Relaxed structures: amorphous Al0.8Sr0.2O1.4 on 4H-SiC

The learned potential PET-MAD made the insulator by melting and quenching. DFT then relaxed each cell, the stacks only partly.

A periodic stack with two interfaces, and hydrogen caps where the channel is cut (Al36C120H24O75Si120Sr9), relaxed in r2SCAN:
384
Lattice="9.2284 5.328 0 -9.2284 5.328 0 0 0 46.4646" pbc="T T T"
Si -3.068 5.302 0.023
Si 4.58 8.004 0
Si -0.031 10.632 0.02
Si -6.141 5.287 0.116
Si 6.138 5.264 0.079
Si -1.539 7.951 0.061
C 1.542 4.414 0.492
C -0.045 1.772 0.568
C -1.54 4.402 0.633
C 4.596 4.408 0.636
C -6.165 7.078 0.628
C -3.091 7.089 0.623
C 0 7.085 0.633
C 3.064 7.095 0.607
C 6.125 7.08 0.56
C -4.602 4.421 0.666
C -1.548 9.73 0.664
C 1.518 9.759 0.651
Si -0.011 1.782 2.49
Si 3.073 1.775 2.518
Si -4.609 4.435 2.538
Si -1.535 4.428 2.507
Si 1.539 4.434 2.465
Si 4.608 4.432 2.516
Si -3.079 7.103 2.515
Si 0.001 7.099 2.518
Si 3.075 7.101 2.503
Si 6.148 7.104 2.498
Si -1.539 9.757 2.541
Si 1.531 9.766 2.528
C -1.538 0.888 3.142
C 1.538 0.888 3.142
C -6.152 3.552 3.142
C -3.076 3.552 3.142
C 0 3.552 3.142
C 3.076 3.552 3.142
C 6.152 3.552 3.142
C -4.614 6.216 3.142
C -1.538 6.216 3.142
C 1.538 6.216 3.142
C 4.614 6.216 3.142
C 0 8.88 3.142
Si -1.538 0.888 5.036
Si 1.538 0.888 5.036
Si -6.152 3.552 5.036
Si -3.076 3.552 5.036
Si 0 3.552 5.036
Si 3.076 3.552 5.036
Si 6.152 3.552 5.036
Si -4.614 6.216 5.036
Si -1.538 6.216 5.036
Si 1.538 6.216 5.036
Si 4.614 6.216 5.036
Si 0 8.88 5.036
C -3.076 1.776 5.666
C 0 1.776 5.666
C 3.076 1.776 5.666
C -7.69 4.44 5.666
C -4.614 4.44 5.666
C -1.538 4.44 5.666
C 1.538 4.44 5.666
C 4.614 4.44 5.666
C 7.69 4.44 5.666
C -3.076 7.104 5.666
C 0 7.104 5.666
C 3.076 7.104 5.666
Si -3.076 1.776 7.554
Si 0 1.776 7.554
Si 3.076 1.776 7.554
Si -7.69 4.44 7.554
Si -4.614 4.44 7.554
Si -1.538 4.44 7.554
Si 1.538 4.44 7.554
Si 4.614 4.44 7.554
Si 7.69 4.44 7.554
Si -3.076 7.104 7.554
Si 0 7.104 7.554
Si 3.076 7.104 7.554
C 0 0 8.178
C -4.614 2.664 8.178
C -1.538 2.664 8.178
C 1.538 2.664 8.178
C 4.614 2.664 8.178
C -6.152 5.328 8.178
C -3.076 5.328 8.178
C 0 5.328 8.178
C 3.076 5.328 8.178
C 6.152 5.328 8.178
C -1.538 7.992 8.178
C 1.538 7.992 8.178
Si 0 0 10.071
Si -4.614 2.664 10.071
Si -1.538 2.664 10.071
Si 1.538 2.664 10.071
Si 4.614 2.664 10.071
Si -6.152 5.328 10.071
Si -3.076 5.328 10.071
Si 0 5.328 10.071
Si 3.076 5.328 10.071
Si 6.152 5.328 10.071
Si -1.538 7.992 10.071
Si 1.538 7.992 10.071
C -3.076 1.776 10.702
C 0 1.776 10.702
C 3.076 1.776 10.702
C -7.69 4.44 10.702
C -4.614 4.44 10.702
C -1.538 4.44 10.702
C 1.538 4.44 10.702
C 4.614 4.44 10.702
C 7.69 4.44 10.702
C -3.076 7.104 10.702
C 0 7.104 10.702
C 3.076 7.104 10.702
H -3.076 1.776 11.772
H 0 1.776 11.772
H 3.076 1.776 11.772
H -7.69 4.44 11.772
H -4.614 4.44 11.772
H -1.538 4.44 11.772
H 1.538 4.44 11.772
H 4.614 4.44 11.772
H 7.69 4.44 11.772
H -3.076 7.104 11.772
H 0 7.104 11.772
H 3.076 7.104 11.772
H -3.076 1.776 15.632
H 0 1.776 15.632
H 3.076 1.776 15.632
H -7.69 4.44 15.632
H -4.614 4.44 15.632
H -1.538 4.44 15.632
H 1.538 4.44 15.632
H 4.614 4.44 15.632
H 7.69 4.44 15.632
H -3.076 7.104 15.632
H 0 7.104 15.632
H 3.076 7.104 15.632
C -3.076 1.776 16.702
C 0 1.776 16.702
C 3.076 1.776 16.702
C -7.69 4.44 16.702
C -4.614 4.44 16.702
C -1.538 4.44 16.702
C 1.538 4.44 16.702
C 4.614 4.44 16.702
C 7.69 4.44 16.702
C -3.076 7.104 16.702
C 0 7.104 16.702
C 3.076 7.104 16.702
Si 0 0 17.333
Si -4.614 2.664 17.333
Si -1.538 2.664 17.333
Si 1.538 2.664 17.333
Si 4.614 2.664 17.333
Si -6.152 5.328 17.333
Si -3.076 5.328 17.333
Si 0 5.328 17.333
Si 3.076 5.328 17.333
Si 6.152 5.328 17.333
Si -1.538 7.992 17.333
Si 1.538 7.992 17.333
C 0 0 19.227
C -4.614 2.664 19.227
C -1.538 2.664 19.227
C 1.538 2.664 19.227
C 4.614 2.664 19.227
C -6.152 5.328 19.227
C -3.076 5.328 19.227
C 0 5.328 19.227
C 3.076 5.328 19.227
C 6.152 5.328 19.227
C -1.538 7.992 19.227
C 1.538 7.992 19.227
Si -3.076 1.776 19.85
Si 0 1.776 19.85
Si 3.076 1.776 19.85
Si -7.69 4.44 19.85
Si -4.614 4.44 19.85
Si -1.538 4.44 19.85
Si 1.538 4.44 19.85
Si 4.614 4.44 19.85
Si 7.69 4.44 19.85
Si -3.076 7.104 19.85
Si 0 7.104 19.85
Si 3.076 7.104 19.85
C -3.076 1.776 21.738
C 0 1.776 21.738
C 3.076 1.776 21.738
C -7.69 4.44 21.738
C -4.614 4.44 21.738
C -1.538 4.44 21.738
C 1.538 4.44 21.738
C 4.614 4.44 21.738
C 7.69 4.44 21.738
C -3.076 7.104 21.738
C 0 7.104 21.738
C 3.076 7.104 21.738
Si -1.538 0.888 22.369
Si 1.538 0.888 22.369
Si -6.152 3.552 22.369
Si -3.076 3.552 22.369
Si 0 3.552 22.369
Si 3.076 3.552 22.369
Si 6.152 3.552 22.369
Si -4.614 6.216 22.369
Si -1.538 6.216 22.369
Si 1.538 6.216 22.369
Si 4.614 6.216 22.369
Si 0 8.88 22.369
C -1.538 0.888 24.262
C 1.538 0.888 24.262
C -6.152 3.552 24.262
C -3.076 3.552 24.262
C 0 3.552 24.262
C 3.076 3.552 24.262
C 6.152 3.552 24.262
C -4.614 6.216 24.262
C -1.538 6.216 24.262
C 1.538 6.216 24.262
C 4.614 6.216 24.262
C 0 8.88 24.262
Si -3.074 7.107 24.836
Si 3.068 1.773 24.879
Si -7.687 4.439 24.899
Si -4.612 4.442 24.872
Si -1.53 4.437 24.882
Si 1.539 4.44 24.927
Si 7.692 4.449 24.898
Si 4.608 4.452 24.903
Si 0.001 7.108 24.877
Si 3.084 7.116 24.913
Si 6.157 7.094 24.929
Si 0.002 1.782 24.952
C 3.065 1.771 26.743
C -4.587 4.467 26.726
C -3.064 7.136 26.678
C -7.67 4.45 26.788
C -1.516 4.456 26.758
C 4.592 4.463 26.807
C 7.703 4.467 26.782
C 0.004 7.127 26.753
C 6.169 7.083 26.842
C 3.101 7.157 26.823
C 0.015 1.803 26.931
C 1.543 4.464 26.862
Si -3.06 5.378 27.273
Si -4.622 7.972 27.264
Si -1.546 8.021 27.319
Si -6.111 5.33 27.392
Si -0.011 5.369 27.401
Si 1.535 8.015 27.4
Si -4.557 2.728 27.456
Si -1.563 2.71 27.49
Si 1.606 2.677 27.535
Si -9.199 5.311 27.46
Si 6.153 5.287 27.494
Si 3.073 5.399 27.459
O -2.908 5.444 28.91
O -4.561 7.84 28.889
O -4.359 2.966 29.042
O -6.008 5.349 28.998
O -1.684 7.973 28.967
O -1.725 2.92 29.13
O 6.114 5.003 29.126
O -0.083 5.603 29.076
O 2.929 5.635 29.103
O 1.379 7.949 29.072
O 0.085 10.464 29.081
O 1.879 2.675 29.16
Al -3.058 3.958 29.892
Al -3.329 8.713 29.933
Al -1.605 6.4 29.968
Al 3.347 2.381 30.132
Al 1.23 6.388 30.078
Al 0.448 9.137 30.247
Al -5.888 4.858 30.657
Sr -0.95 1.362 30.795
Al 3.676 5.44 30.753
O 4.264 3.796 30.884
O -2.985 7.249 30.892
O -0.077 7.317 31.069
O -1.912 4.995 31.151
O -4.333 4.075 31.284
O 1.873 9.489 31.262
O 2.043 5.624 31.427
O -5.899 6.485 31.382
O -0.861 9.702 31.424
O 4.701 6.454 31.698
Al -2.812 6.104 32.236
Al -4.076 2.662 32.353
Al -0.632 8.382 32.52
O 0.356 2.334 32.676
O -2.437 2.214 32.91
O -2.036 7.494 33.13
Sr -7.427 5.825 33.282
Sr 1.314 4.426 33.398
Al -0.95 2.374 33.829
O -3.302 5.34 33.773
O -4.882 2.833 33.927
O 0.311 8.974 33.959
Sr 5.137 5.748 34.141
Al -2.969 8.102 34.554
O -0.838 3.988 34.701
Al -4.459 4.336 34.697
O 6.921 4.344 34.788
O 4.574 3.126 34.908
O -0.519 1.02 34.992
O 2.89 5.541 35.116
O -5.995 4.972 35.157
Al -0.661 9.899 35.181
Al -1.999 5.205 35.259
Sr 2.191 8.023 35.511
O -2.081 6.97 35.556
O 1.932 2.848 35.723
Al 3.223 3.995 35.883
O -3.279 4.247 36.044
O -0.254 8.852 36.676
Sr -5.412 6.702 36.755
Sr -0.121 2.57 36.91
Al -1.395 7.421 37.165
O -1.396 5.573 37.342
O 3.786 3.819 37.551
Al -2.802 4.561 37.801
O -2.972 8.049 37.842
O 5.667 5.886 38.036
O 2.139 8.995 38.119
O -4.448 5 38.215
Al 5.3 4.234 38.273
O -0.097 0.507 38.357
Al 0.411 9.403 38.42
O -2.16 3.089 38.483
Al -5.614 4.004 38.971
O -0.693 8.008 39.042
Al 6.115 7.12 39.133
Al -2.41 7.776 39.523
O 4.607 7.973 39.802
Al -0.351 0.75 40.089
O 5.907 3.889 40.059
O -2.684 6.193 40.119
O 0.679 9.922 40.371
O 7.112 6.28 40.457
O -5.858 4.765 40.605
O 0.748 1.683 41.136
Al -7.278 5.643 41.307
Al -4.964 3.383 41.372
Al 6.295 4.963 41.498
Al -2.675 5.567 41.693
Sr 0.41 8.047 41.738
O -3.471 3.961 42.24
O -1.059 5.55 42.433
O 3.107 8.024 42.449
O -1.558 9.594 42.414
O 4.89 4.157 42.532
O -6.067 7.002 42.534
O 5.649 6.576 42.788
O -3.129 6.853 42.818
O -7.49 4.883 42.929
Sr 0.198 3.523 43.004
Al -4.574 7.793 43.077
Al -3.274 2.791 43.659
Al 4.763 5.391 43.771
Al -6.965 6.316 43.871
Al 2.771 8.917 43.916
Al -1.725 6.222 44.004
Al -1.512 9.671 44.13
O -1.783 2.709 44.669
O 1.507 2.319 44.762
O 4.492 2.631 44.82
O -4.701 2.852 44.782
O -0.228 5.437 44.812
O 3.353 5.413 44.771
O -1.52 7.958 44.812
O 1.57 8.062 44.836
O 6.206 5.064 44.873
O -6.112 5.169 44.921
O 9.029 5.215 44.867
O -2.963 5.298 44.878
Si 1.523 2.593 46.411
Si -1.591 2.665 46.352
Si -0.034 5.321 46.422
Si 3.109 5.329 46.387
Si -4.637 7.963 46.428
Si 1.519 7.982 46.457

A periodic stack with two interfaces, and hydrogen caps where the channel is cut (Al36C120H24O75Si120Sr9), relaxed in r2SCAN:
384
Lattice="9.2284 5.328 0 -9.2284 5.328 0 0 0 45.0929" pbc="T T T"
Si 1.597 2.714 -0.004
Si -4.559 8.004 0.016
Si -0.006 10.64 0.009
Si 0.012 5.306 0.056
Si -6.138 5.363 0.055
Si -1.509 7.968 0.07
Si 1.494 7.974 0.12
C -3.101 1.794 0.486
C 0.037 1.779 0.582
C 3.108 1.803 0.618
C -1.53 4.415 0.634
C -4.587 4.458 0.583
C 4.641 4.456 0.614
C -3.051 7.097 0.645
C 3.072 7.121 0.616
C -1.536 9.763 0.644
C -7.687 4.449 0.651
C 1.563 4.461 0.658
C -0.002 7.076 0.693
Si -3.087 1.781 2.465
Si 0.009 1.777 2.497
Si 3.081 1.782 2.517
Si -7.692 4.444 2.533
Si -4.603 4.439 2.494
Si -1.54 4.431 2.513
Si 1.542 4.444 2.526
Si 4.623 4.443 2.505
Si 7.685 4.437 2.522
Si -3.072 7.101 2.522
Si 3.08 7.105 2.513
Si -0.001 7.095 2.554
C -1.538 0.888 3.142
C 1.538 0.888 3.142
C -6.152 3.552 3.142
C -3.076 3.552 3.142
C 0 3.552 3.142
C 3.076 3.552 3.142
C 6.152 3.552 3.142
C -4.614 6.216 3.142
C -1.538 6.216 3.142
C 1.538 6.216 3.142
C 4.614 6.216 3.142
C 0 8.88 3.142
Si -1.538 0.888 5.036
Si 1.538 0.888 5.036
Si -6.152 3.552 5.036
Si -3.076 3.552 5.036
Si 0 3.552 5.036
Si 3.076 3.552 5.036
Si 6.152 3.552 5.036
Si -4.614 6.216 5.036
Si -1.538 6.216 5.036
Si 1.538 6.216 5.036
Si 4.614 6.216 5.036
Si 0 8.88 5.036
C -3.076 1.776 5.666
C 0 1.776 5.666
C 3.076 1.776 5.666
C -7.69 4.44 5.666
C -4.614 4.44 5.666
C -1.538 4.44 5.666
C 1.538 4.44 5.666
C 4.614 4.44 5.666
C 7.69 4.44 5.666
C -3.076 7.104 5.666
C 0 7.104 5.666
C 3.076 7.104 5.666
Si -3.076 1.776 7.554
Si 0 1.776 7.554
Si 3.076 1.776 7.554
Si -7.69 4.44 7.554
Si -4.614 4.44 7.554
Si -1.538 4.44 7.554
Si 1.538 4.44 7.554
Si 4.614 4.44 7.554
Si 7.69 4.44 7.554
Si -3.076 7.104 7.554
Si 0 7.104 7.554
Si 3.076 7.104 7.554
C 0 0 8.178
C -4.614 2.664 8.178
C -1.538 2.664 8.178
C 1.538 2.664 8.178
C 4.614 2.664 8.178
C -6.152 5.328 8.178
C -3.076 5.328 8.178
C 0 5.328 8.178
C 3.076 5.328 8.178
C 6.152 5.328 8.178
C -1.538 7.992 8.178
C 1.538 7.992 8.178
Si 0 0 10.071
Si -4.614 2.664 10.071
Si -1.538 2.664 10.071
Si 1.538 2.664 10.071
Si 4.614 2.664 10.071
Si -6.152 5.328 10.071
Si -3.076 5.328 10.071
Si 0 5.328 10.071
Si 3.076 5.328 10.071
Si 6.152 5.328 10.071
Si -1.538 7.992 10.071
Si 1.538 7.992 10.071
C -3.076 1.776 10.702
C 0 1.776 10.702
C 3.076 1.776 10.702
C -7.69 4.44 10.702
C -4.614 4.44 10.702
C -1.538 4.44 10.702
C 1.538 4.44 10.702
C 4.614 4.44 10.702
C 7.69 4.44 10.702
C -3.076 7.104 10.702
C 0 7.104 10.702
C 3.076 7.104 10.702
H -3.076 1.776 11.772
H 0 1.776 11.772
H 3.076 1.776 11.772
H -7.69 4.44 11.772
H -4.614 4.44 11.772
H -1.538 4.44 11.772
H 1.538 4.44 11.772
H 4.614 4.44 11.772
H 7.69 4.44 11.772
H -3.076 7.104 11.772
H 0 7.104 11.772
H 3.076 7.104 11.772
H -3.076 1.776 15.632
H 0 1.776 15.632
H 3.076 1.776 15.632
H -7.69 4.44 15.632
H -4.614 4.44 15.632
H -1.538 4.44 15.632
H 1.538 4.44 15.632
H 4.614 4.44 15.632
H 7.69 4.44 15.632
H -3.076 7.104 15.632
H 0 7.104 15.632
H 3.076 7.104 15.632
C -3.076 1.776 16.702
C 0 1.776 16.702
C 3.076 1.776 16.702
C -7.69 4.44 16.702
C -4.614 4.44 16.702
C -1.538 4.44 16.702
C 1.538 4.44 16.702
C 4.614 4.44 16.702
C 7.69 4.44 16.702
C -3.076 7.104 16.702
C 0 7.104 16.702
C 3.076 7.104 16.702
Si 0 0 17.333
Si -4.614 2.664 17.333
Si -1.538 2.664 17.333
Si 1.538 2.664 17.333
Si 4.614 2.664 17.333
Si -6.152 5.328 17.333
Si -3.076 5.328 17.333
Si 0 5.328 17.333
Si 3.076 5.328 17.333
Si 6.152 5.328 17.333
Si -1.538 7.992 17.333
Si 1.538 7.992 17.333
C 0 0 19.227
C -4.614 2.664 19.227
C -1.538 2.664 19.227
C 1.538 2.664 19.227
C 4.614 2.664 19.227
C -6.152 5.328 19.227
C -3.076 5.328 19.227
C 0 5.328 19.227
C 3.076 5.328 19.227
C 6.152 5.328 19.227
C -1.538 7.992 19.227
C 1.538 7.992 19.227
Si -3.076 1.776 19.85
Si 0 1.776 19.85
Si 3.076 1.776 19.85
Si -7.69 4.44 19.85
Si -4.614 4.44 19.85
Si -1.538 4.44 19.85
Si 1.538 4.44 19.85
Si 4.614 4.44 19.85
Si 7.69 4.44 19.85
Si -3.076 7.104 19.85
Si 0 7.104 19.85
Si 3.076 7.104 19.85
C -3.076 1.776 21.738
C 0 1.776 21.738
C 3.076 1.776 21.738
C -7.69 4.44 21.738
C -4.614 4.44 21.738
C -1.538 4.44 21.738
C 1.538 4.44 21.738
C 4.614 4.44 21.738
C 7.69 4.44 21.738
C -3.076 7.104 21.738
C 0 7.104 21.738
C 3.076 7.104 21.738
Si -1.538 0.888 22.369
Si 1.538 0.888 22.369
Si -6.152 3.552 22.369
Si -3.076 3.552 22.369
Si 0 3.552 22.369
Si 3.076 3.552 22.369
Si 6.152 3.552 22.369
Si -4.614 6.216 22.369
Si -1.538 6.216 22.369
Si 1.538 6.216 22.369
Si 4.614 6.216 22.369
Si 0 8.88 22.369
C -1.538 0.888 24.262
C 1.538 0.888 24.262
C -6.152 3.552 24.262
C -3.076 3.552 24.262
C 0 3.552 24.262
C 3.076 3.552 24.262
C 6.152 3.552 24.262
C -4.614 6.216 24.262
C -1.538 6.216 24.262
C 1.538 6.216 24.262
C 4.614 6.216 24.262
C 0 8.88 24.262
Si -0.002 1.77 24.882
Si 3.07 1.776 24.871
Si -7.685 4.438 24.925
Si -4.622 4.435 24.885
Si -1.545 4.431 24.884
Si 1.536 4.445 24.91
Si 4.61 4.443 24.881
Si -3.083 7.109 24.871
Si 0.006 7.108 24.913
Si 3.071 7.1 24.89
Si 6.161 7.096 24.903
Si -1.537 9.762 24.914
C -0.005 1.758 26.744
C 3.05 1.788 26.737
C 4.594 4.442 26.746
C -3.117 7.106 26.739
C -4.643 4.42 26.772
C -1.576 4.418 26.757
C 1.516 4.455 26.843
C 0.006 7.11 26.824
C 3.067 7.097 26.764
C 6.175 7.073 26.794
C -1.536 9.739 26.828
C -7.676 4.439 26.863
Si 4.571 2.675 27.346
Si -3.12 5.322 27.31
Si -1.522 2.64 27.442
Si 1.505 2.653 27.355
Si -0.074 5.32 27.401
Si 3.089 5.349 27.427
Si 6.135 5.288 27.433
Si 9.227 5.327 27.433
Si -6.13 5.379 27.431
Si -1.58 7.942 27.416
Si 4.635 7.947 27.361
Si 1.571 7.981 27.484
O -1.32 2.57 29.048
O 1.457 2.561 29.024
O 4.372 2.77 29.003
O 6.016 5.063 29.039
O -0.331 5.325 29.015
O -3.173 5.433 28.953
O -1.701 7.706 29.037
O 4.636 7.847 28.97
O -0.001 0.093 29.08
O 3.224 5.389 29.093
O -5.937 5.662 29.062
O 1.765 7.951 29.152
Al 4.567 4.382 29.892
Al -1.683 6.112 29.926
Al -0.134 1.635 29.96
Al 3.284 7.971 29.996
Al 2.894 2.079 30.092
Al -4.462 5.377 30.268
Sr 1.214 4.924 30.715
Sr -1.282 9.349 30.697
O -5.247 3.931 30.934
O 3.226 3.636 31.026
O -2.876 5.44 31.247
O 1.39 1.749 31.282
O -5.351 6.525 31.348
O -0.604 6.661 31.264
O -1.061 1.107 31.502
O 5.477 4.389 31.452
O -0.65 3.642 31.96
O 3.256 7.314 32.26
Al -2.148 4.394 32.423
Al 0.077 2.094 32.532
Al 4.278 3.523 32.54
Al -5.095 3.553 32.624
Al -6.681 6.185 32.643
Sr 6.179 6.158 32.794
Al -0.614 6.962 32.942
O -3.394 3.3 33.096
O -0.519 8.664 33.097
O 0.835 0.714 33.445
O 3.114 4.771 33.42
O -5.829 4.852 33.463
O 3.154 2.24 33.627
Al 2.534 6.411 33.571
O 0.798 6.157 33.726
O 5.502 3.335 33.848
O -1.628 5.563 33.803
O 0.508 3.338 34.182
Al 0.019 9.952 34.154
Al 2.249 3.504 34.371
Al -0.156 4.928 34.671
O 7.659 5.202 34.784
Sr -4.208 6.275 34.933
Al 6.28 4.116 35.211
O 2.981 6.975 35.173
O 1.222 9.421 35.288
O 5.2 5.41 35.834
O 2.416 4.204 35.944
Al 2.59 8.577 35.957
O -4.939 3.804 36.154
Al 3.53 5.57 36.18
O -2.771 8.09 36.307
Sr -2.852 2.192 36.388
O -0.204 5.019 36.44
Sr -8.366 5.404 37.362
Al 1.477 4.491 37.558
O 1.924 8.415 37.585
O -2.768 4.559 37.721
Al -4.635 4.344 37.83
O 2.8 5.801 37.765
Al -1.265 5.51 37.873
O -5.769 5.723 37.87
O -1.628 1.255 38.046
Al -3.018 8.141 38.019
O 1.639 2.799 38.145
O 4.601 2.774 38.543
Al 3.132 1.934 38.729
O -1.793 6.946 38.722
Al 2.769 7.386 38.697
O -4.894 2.914 38.893
O 0.262 5.141 38.856
O -2.186 9.282 39.087
Sr -0.646 2.894 39.549
Al 7.607 5.548 39.468
O 0.148 0.168 39.6
O 2.266 6.749 40.243
Al -1.571 7.988 40.24
O -6.515 6.682 40.378
Al 0.812 5.745 40.547
O 6.963 6.514 40.846
Al -7.989 5.907 40.873
O -0.934 4.683 41.313
Sr 4.558 6.548 41.295
O -0.195 7.184 41.254
O 1.552 4.322 41.385
O -2.716 7.275 41.423
O 4.527 4.118 41.466
O -1.453 9.438 41.504
O 0.179 1.815 41.648
O 1.533 9.595 41.592
Sr -4.663 6.12 41.75
Al 6.041 3.599 42.312
Al -1.327 0.925 42.379
Al 0.157 3.585 42.425
Al 2.997 3.979 42.381
Al -1.444 6.087 42.411
Al -0.031 8.776 42.435
Al 2.647 9.057 42.845
O 4.163 8.19 43.309
O -1.345 2.564 43.398
O 6.335 5.253 43.357
O -2.861 5.433 43.417
O 1.723 2.963 43.453
O -0.08 5.239 43.513
O -6.182 5.307 43.507
O 3.158 5.363 43.467
O -1.368 7.865 43.514
O -4.462 8.048 43.471
O -0.169 10.493 43.457
O 1.356 8.085 43.553
Si -4.685 2.712 44.972
Si -1.511 2.662 45.046
Si -3.022 5.339 45.043
Si 6.175 5.316 45.03
Si 3.096 5.348 45.084
